Relaxed structures from a DFT study of O at the Σ9 (114)[1-10] symmetric tilt grain boundary in bcc W

They can include metastable forms and reference structures, such as a clean host or a free molecule. Learned potentials proposed many of the starting structures, and made any amorphous part.

A slab (OW136), relaxed in r2SCAN with the first 16 atoms held:
137
Lattice="8.9633 0 0 0 9.507 0 0 0 37.62" pbc="T T F"
W 1.118 1.803 18.178
W 5.6 1.803 18.178
W 3.359 6.556 18.178
W 7.84 6.556 18.178
W 3.359 2.422 19.539
W 7.84 2.422 19.539
W 1.118 7.175 19.539
W 5.6 7.175 19.539
W 1.118 4.515 19.801
W 5.6 4.515 19.801
W 3.359 9.269 19.801
W 7.84 9.269 19.801
W 1.118 1.886 20.932
W 5.6 1.886 20.932
W 3.359 6.64 20.932
W 7.84 6.64 20.932
O 7.831 4.015 5.348
W 7.833 2.466 6.446
W 3.349 2.374 6.518
W 1.119 7.099 6.504
W 5.581 7.099 6.502
W 7.833 5.021 7.052
W 1.075 0.126 7.16
W 5.631 0.124 7.16
W 3.353 4.876 7.164
W 1.114 2.843 7.801
W 5.594 2.844 7.801
W 3.354 7.598 7.783
W 7.835 7.61 7.785
W 7.836 0.721 8.528
W 3.354 0.752 8.505
W 1.104 5.504 8.512
W 5.603 5.505 8.511
W 3.355 3.422 9.331
W 7.836 3.415 9.312
W 1.121 8.174 9.314
W 5.589 8.174 9.313
W 7.836 6.057 10.041
W 1.115 1.303 10.054
W 5.593 1.302 10.053
W 3.354 6.051 10.064
W 1.107 3.93 10.796
W 5.603 3.93 10.796
W 3.356 8.683 10.8
W 7.837 8.692 10.793
W 3.355 1.807 11.533
W 7.836 1.812 11.534
W 1.113 6.56 11.534
W 5.596 6.559 11.534
W 3.355 4.453 12.291
W 7.837 4.455 12.291
W 1.113 9.207 12.29
W 5.598 9.206 12.29
W 1.116 2.346 13.041
W 5.597 2.346 13.041
W 3.356 7.099 13.045
W 7.838 7.096 13.045
W 3.357 0.231 13.775
W 7.838 0.231 13.773
W 1.118 4.983 13.774
W 5.596 4.984 13.773
W 3.357 2.863 14.521
W 7.838 2.865 14.518
W 1.115 7.617 14.52
W 5.598 7.618 14.52
W 1.115 0.739 15.262
W 5.597 0.739 15.262
W 3.356 5.492 15.262
W 7.838 5.495 15.262
W 1.116 3.402 16.027
W 5.598 3.402 16.027
W 3.357 8.155 16.029
W 7.838 8.155 16.029
W 3.357 1.266 16.787
W 7.839 1.266 16.787
W 1.116 6.019 16.786
W 5.598 6.019 16.785
W 3.359 3.977 17.466
W 7.84 3.977 17.467
W 1.118 8.731 17.466
W 5.599 8.73 17.466
W 3.359 4.044 21.601
W 7.841 4.044 21.601
W 1.118 8.797 21.601
W 5.599 8.797 21.601
W 3.358 1.349 22.344
W 7.84 1.349 22.344
W 1.117 6.103 22.344
W 5.599 6.103 22.344
W 1.117 3.485 23.084
W 5.599 3.485 23.084
W 3.358 8.238 23.084
W 7.84 8.239 23.084
W 1.118 0.825 23.851
W 5.6 0.825 23.851
W 3.359 5.578 23.851
W 7.84 5.578 23.851
W 3.358 2.948 24.574
W 7.84 2.948 24.574
W 1.118 7.702 24.574
W 5.599 7.702 24.574
W 3.358 0.308 25.321
W 7.839 0.308 25.321
W 1.117 5.062 25.321
W 5.598 5.062 25.321
W 1.116 2.42 26.072
W 5.598 2.42 26.072
W 3.357 7.173 26.072
W 7.839 7.173 26.072
W 3.357 4.537 26.822
W 7.839 4.537 26.822
W 1.116 9.29 26.822
W 5.598 9.29 26.822
W 3.357 1.912 27.557
W 7.838 1.912 27.557
W 1.116 6.666 27.557
W 5.597 6.666 27.557
W 1.117 4.037 28.291
W 5.598 4.037 28.291
W 3.358 8.791 28.291
W 7.839 8.791 28.291
W 1.116 1.366 29.102
W 5.597 1.366 29.102
W 3.357 6.12 29.102
W 7.838 6.12 29.102
W 3.357 3.467 29.841
W 7.839 3.467 29.841
W 1.116 8.221 29.841
W 5.598 8.221 29.841
W 3.355 0.738 30.454
W 7.836 0.739 30.454
W 1.114 5.492 30.454
W 5.596 5.492 30.454
W 1.114 2.982 31.11
W 5.595 2.982 31.11
W 3.354 7.735 31.11
W 7.836 7.735 31.11

A slab (OW136), relaxed in r2SCAN with the first 16 atoms held:
137
Lattice="8.9633 0 0 0 9.507 0 0 0 37.62" pbc="T T F"
W 1.118 1.803 18.178
W 5.6 1.803 18.178
W 3.359 6.556 18.178
W 7.84 6.556 18.178
W 3.359 2.422 19.539
W 7.84 2.422 19.539
W 1.118 7.175 19.539
W 5.6 7.175 19.539
W 1.118 4.515 19.801
W 5.6 4.515 19.801
W 3.359 9.269 19.801
W 7.84 9.269 19.801
W 1.118 1.886 20.932
W 5.6 1.886 20.932
W 3.359 6.64 20.932
W 7.84 6.64 20.932
O 0.141 1.011 5.447
W 7.982 2.232 6.465
W 3.358 2.441 6.509
W 1.088 7.085 6.513
W 5.58 7.134 6.521
W 0.993 0.136 6.952
W 5.591 0.145 7.173
W 3.357 4.931 7.16
W 7.838 4.861 7.152
W 1.142 2.923 7.841
W 5.574 2.87 7.753
W 3.322 7.642 7.775
W 7.833 7.603 7.8
W 3.332 0.765 8.472
W 7.838 0.75 8.548
W 1.105 5.529 8.531
W 5.594 5.522 8.508
W 3.365 3.437 9.336
W 7.829 3.424 9.308
W 1.106 8.173 9.332
W 5.588 8.19 9.324
W 1.116 1.287 10.037
W 5.586 1.31 10.058
W 3.354 6.064 10.057
W 7.826 6.062 10.057
W 1.111 3.933 10.803
W 5.595 3.93 10.794
W 3.348 8.69 10.789
W 7.833 8.68 10.811
W 3.351 1.809 11.527
W 7.833 1.806 11.534
W 1.111 6.567 11.534
W 5.59 6.564 11.535
W 3.353 4.46 12.293
W 7.836 4.456 12.288
W 1.113 9.212 12.296
W 5.591 9.212 12.288
W 1.114 2.346 13.038
W 5.594 2.349 13.044
W 3.354 7.104 13.043
W 7.835 7.102 13.046
W 3.355 0.235 13.773
W 7.837 0.235 13.776
W 1.115 4.986 13.778
W 5.595 4.987 13.773
W 3.355 2.866 14.517
W 7.836 2.867 14.519
W 1.115 7.62 14.52
W 5.595 7.621 14.521
W 1.114 0.742 15.263
W 5.595 0.741 15.262
W 3.356 5.495 15.263
W 7.836 5.494 15.263
W 1.115 3.403 16.027
W 5.596 3.403 16.029
W 3.355 8.157 16.029
W 7.837 8.157 16.03
W 3.356 1.267 16.786
W 7.838 1.267 16.787
W 1.115 6.02 16.789
W 5.597 6.02 16.785
W 3.357 3.977 17.465
W 7.839 3.977 17.465
W 1.116 8.732 17.467
W 5.599 8.732 17.468
W 3.359 4.044 21.601
W 7.84 4.044 21.601
W 1.118 8.797 21.601
W 5.599 8.797 21.601
W 3.358 1.349 22.344
W 7.84 1.349 22.344
W 1.117 6.102 22.343
W 5.599 6.102 22.344
W 1.117 3.485 23.084
W 5.599 3.485 23.084
W 3.358 8.238 23.084
W 7.84 8.238 23.084
W 1.118 0.824 23.851
W 5.6 0.825 23.851
W 3.359 5.578 23.851
W 7.84 5.578 23.851
W 3.358 2.948 24.574
W 7.84 2.948 24.574
W 1.118 7.702 24.574
W 5.599 7.702 24.574
W 3.358 0.308 25.321
W 7.839 0.308 25.321
W 1.117 5.061 25.321
W 5.599 5.061 25.321
W 1.116 2.42 26.072
W 5.598 2.42 26.072
W 3.357 7.173 26.072
W 7.839 7.173 26.072
W 3.357 4.537 26.822
W 7.839 4.537 26.822
W 1.116 9.29 26.822
W 5.598 9.29 26.822
W 3.357 1.912 27.557
W 7.838 1.912 27.557
W 1.116 6.666 27.557
W 5.597 6.666 27.557
W 1.117 4.037 28.291
W 5.598 4.037 28.291
W 3.358 8.79 28.291
W 7.839 8.79 28.291
W 1.116 1.366 29.102
W 5.597 1.366 29.102
W 3.357 6.119 29.102
W 7.838 6.12 29.102
W 3.357 3.467 29.841
W 7.839 3.467 29.841
W 1.116 8.22 29.841
W 5.598 8.22 29.841
W 3.355 0.738 30.454
W 7.836 0.738 30.454
W 1.114 5.492 30.454
W 5.596 5.492 30.454
W 1.114 2.982 31.11
W 5.595 2.982 31.11
W 3.355 7.735 31.11
W 7.836 7.735 31.11

A slab (OW136), relaxed in r2SCAN with the first 16 atoms held:
137
Lattice="8.9633 0 0 0 9.507 0 0 0 37.62" pbc="T T F"
W 1.118 1.803 18.178
W 5.6 1.803 18.178
W 3.359 6.556 18.178
W 7.84 6.556 18.178
W 3.359 2.422 19.539
W 7.84 2.422 19.539
W 1.118 7.175 19.539
W 5.6 7.175 19.539
W 1.118 4.515 19.801
W 5.6 4.515 19.801
W 3.359 9.269 19.801
W 7.84 9.269 19.801
W 1.118 1.886 20.932
W 5.6 1.886 20.932
W 3.359 6.64 20.932
W 7.84 6.64 20.932
O 1.102 1.833 5.936
W 3.238 2.359 6.495
W 7.953 2.351 6.495
W 1.11 7.123 6.499
W 5.595 7.138 6.507
W 1.115 0.098 7.073
W 5.596 0.15 7.149
W 3.368 4.865 7.162
W 7.827 4.862 7.162
W 5.596 2.846 7.717
W 3.351 7.609 7.778
W 7.843 7.61 7.779
W 1.115 2.888 7.854
W 3.349 0.749 8.508
W 7.845 0.75 8.512
W 1.116 5.513 8.518
W 5.598 5.505 8.504
W 3.374 3.418 9.323
W 7.823 3.419 9.322
W 1.116 8.162 9.333
W 5.598 8.182 9.317
W 1.116 1.289 10.046
W 5.597 1.304 10.047
W 3.362 6.053 10.054
W 7.832 6.052 10.055
W 1.117 3.929 10.797
W 5.598 3.926 10.797
W 3.356 8.68 10.797
W 7.84 8.68 10.797
W 3.358 1.803 11.534
W 7.837 1.803 11.534
W 1.116 6.559 11.536
W 5.598 6.559 11.531
W 3.358 4.454 12.289
W 7.839 4.453 12.288
W 1.117 9.203 12.298
W 5.598 9.206 12.287
W 1.118 2.342 13.04
W 5.599 2.343 13.043
W 3.359 7.097 13.044
W 7.839 7.097 13.044
W 3.359 0.229 13.773
W 7.84 0.229 13.773
W 1.118 4.981 13.776
W 5.599 4.982 13.772
W 3.358 2.862 14.519
W 7.84 2.862 14.52
W 1.117 7.616 14.52
W 5.599 7.616 14.52
W 1.117 0.738 15.264
W 5.598 0.737 15.261
W 3.358 5.491 15.262
W 7.839 5.491 15.262
W 1.117 3.4 16.027
W 5.599 3.4 16.027
W 3.358 8.154 16.028
W 7.838 8.154 16.029
W 3.358 1.265 16.786
W 7.839 1.264 16.786
W 1.117 6.018 16.789
W 5.599 6.018 16.786
W 3.359 3.976 17.465
W 7.841 3.977 17.465
W 1.118 8.73 17.466
W 5.6 8.731 17.467
W 3.359 4.044 21.601
W 7.84 4.044 21.601
W 1.118 8.797 21.601
W 5.6 8.798 21.601
W 3.358 1.349 22.344
W 7.84 1.349 22.344
W 1.117 6.103 22.343
W 5.599 6.103 22.344
W 1.117 3.485 23.084
W 5.599 3.485 23.084
W 3.358 8.238 23.084
W 7.84 8.238 23.084
W 1.118 0.825 23.851
W 5.6 0.825 23.851
W 3.359 5.578 23.851
W 7.841 5.578 23.851
W 3.359 2.948 24.574
W 7.84 2.948 24.574
W 1.118 7.702 24.574
W 5.599 7.702 24.574
W 3.358 0.308 25.321
W 7.839 0.308 25.321
W 1.117 5.062 25.321
W 5.599 5.062 25.321
W 1.116 2.42 26.072
W 5.598 2.42 26.072
W 3.357 7.173 26.072
W 7.839 7.173 26.072
W 3.357 4.537 26.822
W 7.839 4.537 26.822
W 1.117 9.29 26.822
W 5.598 9.29 26.822
W 3.357 1.912 27.557
W 7.838 1.912 27.557
W 1.116 6.666 27.557
W 5.598 6.666 27.557
W 1.117 4.037 28.291
W 5.599 4.037 28.291
W 3.358 8.79 28.291
W 7.839 8.791 28.291
W 1.116 1.366 29.102
W 5.598 1.366 29.102
W 3.357 6.12 29.102
W 7.838 6.12 29.102
W 3.357 3.467 29.841
W 7.839 3.467 29.841
W 1.117 8.221 29.841
W 5.598 8.221 29.841
W 3.355 0.739 30.454
W 7.837 0.738 30.454
W 1.114 5.492 30.454
W 5.596 5.492 30.454
W 1.114 2.982 31.11
W 5.596 2.982 31.11
W 3.355 7.735 31.11
W 7.836 7.735 31.11
